Relaxed structures from a DFT study of these cases:
- O in place of one Ni atom in the top plane of the ferromagnetic Ni(100) surface
- O in place of one Ni atom 1.7 Å below the ferromagnetic Ni(100) surface
- O in place of one Ni atom 3.4 Å below the ferromagnetic Ni(100) surface
- O in place of one Ni atom 5.2 Å below the ferromagnetic Ni(100) surface

They can include metastable forms, forms that only their symmetry keeps from distorting, and reference structures, such as a clean host or a free molecule. Many lattices were held, and may come from another functional. Learned potentials proposed many of the starting structures, and made any amorphous part.

A slab (62 Ni and 1 O atoms, net moment 39 μB), relaxed in rev-vdW-DF2 with the first 18 atoms held:
63
Lattice="7.4071 0 0 0 7.4071 0 0 0 24" pbc="T T F"
Ni 0 0 5.5
Ni 2.469 0 5.5
Ni 4.938 0 5.5
Ni 0 2.469 5.5
Ni 2.469 2.469 5.5
Ni 4.938 2.469 5.5
Ni 0 4.938 5.5
Ni 2.469 4.938 5.5
Ni 4.938 4.938 5.5
Ni 1.234 1.234 7.246
Ni 3.704 1.234 7.246
Ni 6.173 1.234 7.246
Ni 1.234 3.704 7.246
Ni 3.704 3.704 7.246
Ni 6.173 3.704 7.246
Ni 1.234 6.173 7.246
Ni 3.704 6.173 7.246
Ni 6.173 6.173 7.246
Ni 0 0.001 8.999
Ni 2.468 0.001 9
Ni 4.938 0.001 9
Ni 0 2.469 8.998
Ni 2.467 2.47 9.001
Ni 4.939 2.469 8.998
Ni 0.001 4.936 9.001
Ni 2.468 4.937 9.002
Ni 4.939 4.938 9
Ni 1.233 1.235 10.75
Ni 3.704 1.237 10.747
Ni 6.172 1.235 10.75
Ni 3.705 3.701 10.747
Ni 6.172 3.702 10.749
Ni 1.232 6.175 10.747
Ni 3.704 6.173 10.747
Ni 6.175 6.174 10.747
Ni 1.232 3.701 10.758
Ni 0.002 0.004 12.507
Ni 2.471 0.002 12.491
Ni 4.948 0.011 12.498
Ni 2.469 2.463 12.499
Ni 4.941 2.472 12.507
Ni 7.399 2.462 12.499
Ni 2.464 4.934 12.487
Ni 4.94 4.941 12.49
Ni 7.4 4.939 12.5
Ni 1.229 3.699 14.235
Ni 3.691 3.707 14.245
Ni 1.237 6.161 14.246
Ni 3.712 6.182 14.18
Ni 1.263 1.212 14.26
Ni 3.734 1.218 14.265
Ni 6.161 1.225 14.284
Ni 6.149 3.733 14.26
Ni 6.154 6.204 14.265
Ni 0.054 0.002 15.916
Ni 2.467 2.43 15.918
Ni 0.007 2.477 15.911
Ni 4.939 2.524 15.916
Ni 7.367 4.937 15.918
Ni 2.397 4.868 16.011
Ni 4.896 5.062 16.008
Ni 2.592 7.367 16.008
O 3.553 6.023 16.844

A slab (62 Ni and 1 O atoms, net moment 38.8 μB), relaxed in rev-vdW-DF2 with the first 18 atoms held:
63
Lattice="7.4071 0 0 0 7.4071 0 0 0 24" pbc="T T F"
Ni 0 0 5.5
Ni 2.469 0 5.5
Ni 4.938 0 5.5
Ni 0 2.469 5.5
Ni 2.469 2.469 5.5
Ni 4.938 2.469 5.5
Ni 0 4.938 5.5
Ni 2.469 4.938 5.5
Ni 4.938 4.938 5.5
Ni 1.234 1.234 7.246
Ni 3.704 1.234 7.246
Ni 6.173 1.234 7.246
Ni 1.234 3.704 7.246
Ni 3.704 3.704 7.246
Ni 6.173 3.704 7.246
Ni 1.234 6.173 7.246
Ni 3.704 6.173 7.246
Ni 6.173 6.173 7.246
Ni 0 0 8.999
Ni 4.938 0 8.999
Ni 2.469 2.469 9.011
Ni 4.939 2.469 8.998
Ni 7.406 2.469 8.998
Ni 0 4.938 8.999
Ni 2.469 4.939 8.998
Ni 4.938 4.938 8.999
Ni 2.469 7.406 8.998
Ni 1.23 1.23 10.748
Ni 3.708 1.23 10.748
Ni 6.172 1.233 10.75
Ni 1.23 3.708 10.748
Ni 3.708 3.708 10.748
Ni 6.172 3.705 10.75
Ni 1.233 6.172 10.75
Ni 3.705 6.172 10.75
Ni 6.172 6.172 10.751
Ni 2.469 0 12.489
Ni 0 2.469 12.489
Ni 2.469 2.469 12.478
Ni 4.937 2.469 12.489
Ni 2.469 4.937 12.489
Ni 4.956 4.956 12.508
Ni 7.389 4.956 12.508
Ni 4.956 7.389 12.508
Ni 7.389 7.389 12.508
Ni 1.224 1.224 14.23
Ni 3.713 1.224 14.23
Ni 6.172 1.218 14.217
Ni 1.224 3.713 14.23
Ni 3.713 3.713 14.229
Ni 6.172 3.719 14.217
Ni 1.218 6.172 14.217
Ni 3.719 6.172 14.217
Ni 0.005 0.005 15.931
Ni 4.932 0.005 15.931
Ni 2.468 2.468 15.896
Ni 4.94 2.468 15.901
Ni 7.404 2.468 15.901
Ni 0.005 4.932 15.931
Ni 2.468 4.94 15.901
Ni 4.932 4.932 15.93
Ni 2.468 7.404 15.901
O 6.172 6.172 16.65

A slab (62 Ni and 1 O atoms, net moment 38.8 μB), relaxed in rev-vdW-DF2 with the first 18 atoms held:
63
Lattice="7.4071 0 0 0 7.4071 0 0 0 24" pbc="T T F"
Ni 0 0 5.5
Ni 2.469 0 5.5
Ni 4.938 0 5.5
Ni 0 2.469 5.5
Ni 2.469 2.469 5.5
Ni 4.938 2.469 5.5
Ni 0 4.938 5.5
Ni 2.469 4.938 5.5
Ni 4.938 4.938 5.5
Ni 1.234 1.234 7.246
Ni 3.704 1.234 7.246
Ni 6.173 1.234 7.246
Ni 1.234 3.704 7.246
Ni 3.704 3.704 7.246
Ni 6.173 3.704 7.246
Ni 1.234 6.173 7.246
Ni 3.704 6.173 7.246
Ni 6.173 6.173 7.246
Ni 0 0.013 8.988
Ni 2.472 0.001 8.998
Ni 4.935 0.001 8.998
Ni 0 2.47 8.997
Ni 2.471 2.471 8.998
Ni 4.936 2.471 8.998
Ni 0 4.932 8.996
Ni 2.469 4.941 9.005
Ni 4.938 4.941 9.005
Ni 1.237 1.253 10.748
Ni 6.17 1.254 10.748
Ni 1.261 6.183 10.747
Ni 6.146 6.184 10.748
Ni 3.703 1.229 10.757
Ni 1.238 3.687 10.752
Ni 3.703 3.699 10.756
Ni 6.169 3.687 10.752
Ni 3.704 6.167 10.755
O 0 6.69 12.058
Ni 2.48 0.003 12.521
Ni 4.926 0.003 12.521
Ni 0 2.437 12.514
Ni 2.459 2.455 12.513
Ni 4.948 2.455 12.513
Ni 0 4.882 12.543
Ni 2.486 4.923 12.523
Ni 4.921 4.923 12.523
Ni 1.225 1.22 14.266
Ni 3.703 1.224 14.269
Ni 6.182 1.22 14.266
Ni 1.235 3.679 14.279
Ni 3.703 3.691 14.276
Ni 6.172 3.679 14.279
Ni 1.245 6.166 14.291
Ni 3.703 6.165 14.276
Ni 6.162 6.166 14.291
Ni 0 7.401 15.95
Ni 0 2.453 15.971
Ni 2.472 2.455 15.968
Ni 4.935 2.455 15.968
Ni 0 4.922 15.961
Ni 2.469 4.923 15.966
Ni 4.938 4.923 15.966
Ni 2.469 7.4 15.963
Ni 4.938 7.4 15.963

A slab (62 Ni and 1 O atoms, net moment 39 μB), relaxed in rev-vdW-DF2 with the first 18 atoms held:
63
Lattice="7.4071 0 0 0 7.4071 0 0 0 24" pbc="T T F"
Ni 0 0 5.5
Ni 2.469 0 5.5
Ni 4.938 0 5.5
Ni 0 2.469 5.5
Ni 2.469 2.469 5.5
Ni 4.938 2.469 5.5
Ni 0 4.938 5.5
Ni 2.469 4.938 5.5
Ni 4.938 4.938 5.5
Ni 1.234 1.234 7.246
Ni 3.704 1.234 7.246
Ni 6.173 1.234 7.246
Ni 1.234 3.704 7.246
Ni 3.704 3.704 7.246
Ni 6.173 3.704 7.246
Ni 1.234 6.173 7.246
Ni 3.704 6.173 7.246
Ni 6.173 6.173 7.246
Ni 2.47 0 9.003
Ni 4.942 0 8.996
Ni 7.404 0 9.01
Ni 2.469 2.468 8.998
Ni 4.94 2.47 8.997
Ni 7.405 2.467 9.002
Ni 2.469 4.939 8.998
Ni 4.939 4.937 8.996
Ni 7.405 4.94 9.001
Ni 1.228 1.243 10.736
Ni 3.717 1.236 10.741
Ni 1.231 3.704 10.743
Ni 3.705 3.703 10.743
Ni 6.171 3.704 10.75
Ni 1.228 6.165 10.736
Ni 3.717 6.17 10.741
Ni 6.177 1.224 10.755
Ni 6.177 6.183 10.755
Ni 4.963 0 12.492
Ni 2.472 2.485 12.488
Ni 4.941 2.457 12.497
Ni 7.391 2.48 12.487
Ni 2.473 4.92 12.488
Ni 4.941 4.949 12.497
Ni 7.391 4.928 12.487
Ni 2.521 7.406 12.469
O 0.711 7.4 12.932
Ni 3.707 1.234 14.269
Ni 6.143 1.234 14.275
Ni 1.209 1.256 14.265
Ni 1.226 3.702 14.263
Ni 3.695 3.703 14.261
Ni 6.166 3.704 14.259
Ni 1.212 6.146 14.268
Ni 3.708 6.171 14.27
Ni 6.144 6.173 14.276
Ni 2.451 2.466 15.949
Ni 4.919 0 15.974
Ni 4.925 2.475 15.96
Ni 7.394 2.473 15.96
Ni 2.453 4.937 15.951
Ni 4.926 4.931 15.96
Ni 7.394 4.932 15.961
Ni 2.455 7.406 15.96
Ni 7.373 7.406 15.976

A slab (62 Ni and 1 O atoms, net moment 38.8 μB), relaxed in rev-vdW-DF2 with the first 18 atoms held:
63
Lattice="7.4071 0 0 0 7.4071 0 0 0 24" pbc="T T F"
Ni 0 0 5.5
Ni 2.469 0 5.5
Ni 4.938 0 5.5
Ni 0 2.469 5.5
Ni 2.469 2.469 5.5
Ni 4.938 2.469 5.5
Ni 0 4.938 5.5
Ni 2.469 4.938 5.5
Ni 4.938 4.938 5.5
Ni 1.234 1.234 7.246
Ni 3.704 1.234 7.246
Ni 6.173 1.234 7.246
Ni 1.234 3.704 7.246
Ni 3.704 3.704 7.246
Ni 6.173 3.704 7.246
Ni 1.234 6.173 7.246
Ni 3.704 6.173 7.246
Ni 6.173 6.173 7.246
Ni 4.938 0.001 9
Ni 2.471 2.459 8.994
Ni 4.938 2.467 8.995
Ni 7.405 2.459 8.994
Ni 2.477 4.946 8.983
Ni 4.938 4.941 8.991
Ni 7.4 4.946 8.983
Ni 0.012 7.402 9.007
Ni 2.457 7.401 9.006
Ni 1.235 1.216 10.745
Ni 3.694 1.231 10.746
Ni 6.182 1.232 10.747
Ni 1.235 3.671 10.724
Ni 3.721 3.7 10.738
Ni 6.156 3.701 10.738
Ni 3.714 6.186 10.736
Ni 6.163 6.186 10.737
O 1.235 5.473 11.233
Ni 2.473 0.028 12.51
Ni 4.938 0.003 12.504
Ni 7.403 0.029 12.511
Ni 2.472 2.461 12.509
Ni 4.938 2.474 12.504
Ni 7.405 2.461 12.509
Ni 4.938 4.944 12.508
Ni 2.506 4.958 12.519
Ni 7.371 4.959 12.519
Ni 1.235 1.244 14.276
Ni 3.705 1.243 14.275
Ni 6.171 1.244 14.276
Ni 1.235 3.706 14.278
Ni 3.705 3.714 14.268
Ni 6.171 3.714 14.268
Ni 1.235 6.196 14.288
Ni 3.707 6.181 14.278
Ni 6.169 6.181 14.278
Ni 2.472 0.014 15.97
Ni 4.938 0.005 15.967
Ni 7.404 0.015 15.97
Ni 2.472 2.481 15.964
Ni 4.938 2.469 15.967
Ni 7.404 2.481 15.963
Ni 2.472 4.947 15.963
Ni 4.938 4.937 15.966
Ni 7.405 4.947 15.962

A slab (62 Ni and 1 O atoms, net moment 38.8 μB), relaxed in rev-vdW-DF2 with the first 18 atoms held:
63
Lattice="7.4071 0 0 0 7.4071 0 0 0 24" pbc="T T F"
Ni 0 0 5.5
Ni 2.469 0 5.5
Ni 4.938 0 5.5
Ni 0 2.469 5.5
Ni 2.469 2.469 5.5
Ni 4.938 2.469 5.5
Ni 0 4.938 5.5
Ni 2.469 4.938 5.5
Ni 4.938 4.938 5.5
Ni 1.234 1.234 7.246
Ni 3.704 1.234 7.246
Ni 6.173 1.234 7.246
Ni 1.234 3.704 7.246
Ni 3.704 3.704 7.246
Ni 6.173 3.704 7.246
Ni 1.234 6.173 7.246
Ni 3.704 6.173 7.246
Ni 6.173 6.173 7.246
Ni 2.473 0.018 9.005
Ni 7.403 0.018 9.005
Ni 2.472 2.451 9.004
Ni 4.938 2.465 9.007
Ni 7.404 2.451 9.004
Ni 2.507 4.947 9.002
Ni 4.938 4.932 9.004
Ni 7.369 4.946 9.002
Ni 4.938 7.4 9.009
O 1.235 5.455 10.294
Ni 1.234 1.204 10.77
Ni 3.695 1.222 10.767
Ni 6.181 1.222 10.767
Ni 1.234 3.652 10.792
Ni 3.722 3.688 10.778
Ni 6.154 3.688 10.778
Ni 3.715 6.175 10.778
Ni 6.161 6.175 10.777
Ni 2.471 2.446 12.523
Ni 7.404 2.446 12.523
Ni 4.937 2.456 12.524
Ni 2.477 4.934 12.529
Ni 4.938 4.929 12.524
Ni 7.398 4.934 12.529
Ni 0.011 7.391 12.505
Ni 2.458 7.391 12.504
Ni 4.938 7.399 12.514
Ni 1.234 1.219 14.278
Ni 3.701 1.219 14.279
Ni 6.174 1.219 14.279
Ni 1.234 3.691 14.27
Ni 3.7 3.693 14.279
Ni 6.174 3.693 14.279
Ni 1.234 6.166 14.264
Ni 3.7 6.165 14.273
Ni 6.175 6.164 14.273
Ni 0.001 2.458 15.969
Ni 2.466 2.459 15.97
Ni 4.937 2.457 15.957
Ni 0.001 4.927 15.965
Ni 2.467 4.927 15.965
Ni 4.937 4.928 15.967
Ni 0.001 7.394 15.969
Ni 2.467 7.395 15.97
Ni 4.938 7.393 15.969
